Relaxed surfaces of SrAg9Zn2 (I41/amd)

Miller indices refer to the conventional cell with roughly a = 11.4 Å, c = 7.3 Å. A slab's termination, or an adsorbate's site, needn't be the most stable one. Unless it was free, the lattice is the bulk crystal's, which may come from another functional.

A (210) slab (72 Ag, 8 Sr and 16 Zn atoms), relaxed in r2SCAN:
96
Lattice="7.2225 0 0 0 25.1005 0 0 0 25.4402" pbc="T T F"
Zn 3.666 0.328 7.982
Ag 0.709 7.78 8.22
Ag 2.877 20.365 8.288
Ag 4.939 11.445 8.712
Ag 5.838 24.077 8.707
Ag 1.365 5.146 8.772
Ag 2.23 17.72 8.789
Ag 3.331 7.177 8.861
Ag 0.255 19.736 8.896
Zn 5.511 8.719 8.973
Ag 0.411 10.356 9.038
Zn 5.304 21.275 9.017
Sr 6.296 2.505 9.078
Ag 5.927 6.061 9.101
Ag 2.28 12.473 9.135
Sr 4.528 15.086 9.093
Ag 3.204 22.949 9.07
Ag 1.294 25.018 9.126
Ag 2.619 2.463 9.17
Ag 1.041 15.053 9.206
Ag 4.88 18.623 9.165
Ag 3.095 9.734 9.894
Ag 0.483 22.313 9.891
Zn 3.705 4.823 9.983
Zn 7.109 17.376 10.011
Ag 6.816 12.808 10.229
Ag 4.135 0.245 10.582
Ag 1.34 3.914 11.215
Ag 5.879 10.222 11.231
Ag 2.281 16.516 11.241
Ag 4.113 12.393 11.284
Ag 4.983 22.717 11.278
Sr 0.928 7.532 11.428
Ag 6.811 24.858 11.353
Ag 4.544 7.59 11.479
Zn 1.783 13.745 11.526
Sr 2.684 20.079 11.487
Ag 6.292 20.116 11.531
Zn 1.824 1.201 11.581
Ag 5.864 4.883 11.592
Ag 4.076 2.723 11.7
Ag 1.35 11.07 11.672
Ag 6.709 15.186 11.652
Ag 4.968 17.416 11.655
Ag 2.26 23.583 11.718
Ag 6.785 2.225 12.631
Ag 4.012 14.795 12.641
Zn 3.623 10.076 12.683
Ag 3.173 5.305 12.809
Ag 0.401 17.835 12.799
Zn 0.012 22.555 12.758
Ag 0.465 4.807 13.74
Ag 5.871 9.047 13.722
Ag 2.253 2.648 13.848
Ag 1.357 15.215 13.786
Ag 3.097 17.445 13.789
Ag 4.961 21.561 13.769
Zn 5.435 6.329 13.86
Ag 2.681 12.515 13.909
Zn 5.394 18.886 13.914
Sr 4.539 -0.002 14.013
Sr 6.295 12.551 13.953
Ag 0.933 25.04 13.961
Ag 3.2 7.773 14.087
Ag 4.951 3.616 14.226
Ag 1.372 9.914 14.162
Ag 5.892 16.115 14.2
Ag 0.502 20.237 14.156
Ag 2.268 22.409 14.209
Ag 0.523 7.286 14.858
Ag 3.205 19.822 15.211
Zn 3.497 15.254 15.429
Zn 0.094 2.707 15.457
Ag 4.094 10.317 15.549
Ag 6.707 22.896 15.546
Ag 4.652 17.578 16.234
Ag 2.316 1.47 16.339
Ag 6.23 5.067 16.271
Ag 4.906 7.612 16.315
Ag 1.269 14.007 16.275
Sr 0.916 17.544 16.347
Ag 5.892 20.157 16.305
Sr 2.685 5.025 16.362
Ag 6.815 9.682 16.37
Zn 1.693 11.356 16.423
Ag 4.023 22.275 16.402
Ag 3.866 12.895 16.545
Zn 1.9 23.912 16.468
Ag 6.942 0.353 16.579
Ag 4.976 2.384 16.668
Ag 2.226 8.554 16.734
Ag 5.841 14.911 16.651
Ag 1.328 21.186 16.728
Ag 6.488 12.266 17.152
Ag 4.32 24.851 17.22
Zn 0.055 7.202 17.458

A (210) slab with H2O added as an adsorbate (72 Ag, 2 H, 1 O, 8 Sr and 16 Zn atoms), relaxed in r2SCAN with the first 49 atoms held:
99
Lattice="7.2225 0 0 0 25.1005 0 0 0 25.4402" pbc="T T F"
Zn 3.666 0.328 6.732
Ag 0.709 7.78 6.97
Ag 2.877 20.365 7.038
Ag 1.365 5.146 7.522
Ag 4.939 11.445 7.462
Ag 2.23 17.72 7.539
Ag 5.838 24.077 7.457
Ag 3.331 7.177 7.611
Ag 0.255 19.736 7.646
Zn 5.511 8.719 7.723
Sr 6.296 2.505 7.828
Ag 0.411 10.356 7.788
Sr 4.528 15.086 7.843
Zn 5.304 21.275 7.767
Ag 3.204 22.949 7.82
Ag 2.619 2.463 7.92
Ag 5.927 6.061 7.851
Ag 2.28 12.473 7.885
Ag 4.88 18.623 7.915
Ag 1.294 25.018 7.876
Ag 1.041 15.053 7.956
Ag 3.095 9.734 8.644
Ag 0.483 22.313 8.641
Zn 3.705 4.823 8.733
Zn 7.109 17.376 8.761
Ag 6.816 12.808 8.979
Ag 4.135 0.245 9.332
Ag 1.34 3.914 9.965
Ag 5.879 10.222 9.981
Ag 4.113 12.393 10.034
Ag 2.281 16.516 9.991
Ag 4.983 22.717 10.028
Ag 6.811 24.858 10.103
Sr 0.928 7.532 10.178
Ag 4.544 7.59 10.229
Sr 2.684 20.079 10.237
Zn 1.824 1.201 10.331
Ag 5.864 4.883 10.342
Zn 1.783 13.745 10.276
Ag 6.292 20.116 10.281
Ag 1.35 11.07 10.422
Ag 6.709 15.186 10.402
Ag 4.968 17.416 10.405
Ag 4.076 2.723 10.45
Ag 2.26 23.583 10.468
Ag 6.785 2.225 11.381
Zn 3.623 10.076 11.433
Ag 4.012 14.795 11.391
Zn 0.012 22.555 11.508
Ag 3.169 5.309 11.57
Ag 0.406 17.838 11.558
Ag 0.459 4.81 12.485
Ag 5.874 9.041 12.464
Ag 1.351 15.233 12.527
Ag 3.095 17.444 12.548
Ag 4.964 21.558 12.513
Ag 2.255 2.656 12.587
Zn 5.445 6.338 12.614
Ag 2.661 12.501 12.649
Sr 6.292 12.528 12.659
Zn 5.388 18.888 12.664
Ag 0.95 25.03 12.705
Sr 4.535 25.085 12.721
Ag 3.212 7.777 12.845
Ag 1.362 9.899 12.89
Ag 5.899 16.117 12.944
Ag 0.493 20.239 12.908
Ag 2.276 22.394 12.94
Ag 4.958 3.624 12.968
Ag 0.544 7.277 13.597
Ag 3.191 19.82 13.946
Zn 3.509 15.235 14.134
Zn 0.106 2.734 14.211
Ag 4.103 10.307 14.289
Ag 6.683 22.905 14.293
Ag 1.244 13.934 14.942
Ag 6.236 5.075 15.01
Ag 4.666 17.574 14.964
Ag 2.328 1.451 15.051
Sr 2.694 5.036 15.104
Ag 4.899 7.606 15.07
Ag 6.813 9.662 15.107
Ag 5.885 20.159 15.053
Ag 4.013 22.265 15.142
Zn 1.699 11.308 15.155
Sr 0.92 17.564 15.19
Zn 1.89 23.896 15.182
Ag 6.951 0.363 15.294
Ag 3.843 12.884 15.286
Ag 4.975 2.379 15.391
Ag 5.83 14.882 15.376
Ag 2.227 8.557 15.477
Ag 1.314 21.205 15.459
Ag 6.464 12.238 15.865
Ag 4.339 24.837 15.923
Zn 0.053 7.212 16.196
H 2.89 16.26 17.059
O 1.944 16.405 17.228
H 1.588 15.507 17.321

A (210) slab with NH3 added as an adsorbate (72 Ag, 3 H, 1 N, 8 Sr and 16 Zn atoms), relaxed in r2SCAN with the first 49 atoms held:
100
Lattice="7.2225 0 0 0 25.1005 0 0 0 25.4402" pbc="T T F"
Zn 3.666 0.328 6.732
Ag 0.709 7.78 6.97
Ag 2.877 20.365 7.038
Ag 1.365 5.146 7.522
Ag 4.939 11.445 7.462
Ag 2.23 17.72 7.539
Ag 5.838 24.077 7.457
Ag 3.331 7.177 7.611
Ag 0.255 19.736 7.646
Zn 5.511 8.719 7.723
Sr 6.296 2.505 7.828
Ag 0.411 10.356 7.788
Sr 4.528 15.086 7.843
Zn 5.304 21.275 7.767
Ag 3.204 22.949 7.82
Ag 2.619 2.463 7.92
Ag 5.927 6.061 7.851
Ag 2.28 12.473 7.885
Ag 4.88 18.623 7.915
Ag 1.294 25.018 7.876
Ag 1.041 15.053 7.956
Ag 3.095 9.734 8.644
Ag 0.483 22.313 8.641
Zn 3.705 4.823 8.733
Zn 7.109 17.376 8.761
Ag 6.816 12.808 8.979
Ag 4.135 0.245 9.332
Ag 1.34 3.914 9.965
Ag 5.879 10.222 9.981
Ag 4.113 12.393 10.034
Ag 2.281 16.516 9.991
Ag 4.983 22.717 10.028
Ag 6.811 24.858 10.103
Sr 0.928 7.532 10.178
Ag 4.544 7.59 10.229
Sr 2.684 20.079 10.237
Zn 1.824 1.201 10.331
Ag 5.864 4.883 10.342
Zn 1.783 13.745 10.276
Ag 6.292 20.116 10.281
Ag 1.35 11.07 10.422
Ag 6.709 15.186 10.402
Ag 4.968 17.416 10.405
Ag 4.076 2.723 10.45
Ag 2.26 23.583 10.468
Ag 6.785 2.225 11.381
Zn 3.623 10.076 11.433
Ag 4.012 14.795 11.391
Zn 0.012 22.555 11.508
Ag 3.169 5.311 11.57
Ag 0.406 17.835 11.557
Ag 0.46 4.812 12.485
Ag 5.874 9.042 12.465
Ag 1.352 15.226 12.527
Ag 3.097 17.445 12.544
Ag 4.965 21.561 12.514
Ag 2.255 2.657 12.587
Zn 5.445 6.339 12.615
Ag 2.662 12.503 12.649
Sr 6.295 12.533 12.662
Zn 5.388 18.892 12.661
Ag 0.949 25.03 12.706
Sr 4.535 25.085 12.719
Ag 3.214 7.779 12.846
Ag 1.361 9.898 12.888
Ag 5.891 16.117 12.942
Ag 0.493 20.24 12.906
Ag 2.276 22.395 12.94
Ag 4.958 3.626 12.967
Ag 0.545 7.279 13.597
Ag 3.192 19.823 13.944
Zn 0.104 2.733 14.207
Zn 3.497 15.257 14.154
Ag 4.102 10.312 14.285
Ag 6.681 22.906 14.297
Ag 2.328 1.45 15.05
Ag 6.237 5.077 15.01
Ag 1.256 13.97 14.972
Ag 4.673 17.586 14.964
Sr 2.697 5.04 15.102
Ag 4.902 7.611 15.07
Ag 6.816 9.67 15.106
Zn 1.698 11.326 15.141
Ag 5.888 20.161 15.058
Ag 4.011 22.261 15.146
Sr 0.917 17.554 15.163
Zn 1.89 23.894 15.184
Ag 6.953 0.365 15.295
Ag 3.85 12.893 15.279
Ag 4.974 2.377 15.389
Ag 5.831 14.894 15.381
Ag 2.228 8.563 15.475
Ag 1.315 21.202 15.46
Ag 6.471 12.249 15.861
Ag 4.34 24.834 15.918
Zn 0.055 7.217 16.194
H 2.553 16.119 17.318
N 2.017 16.963 17.513
H 2.693 17.661 17.811
H 1.433 16.755 18.316
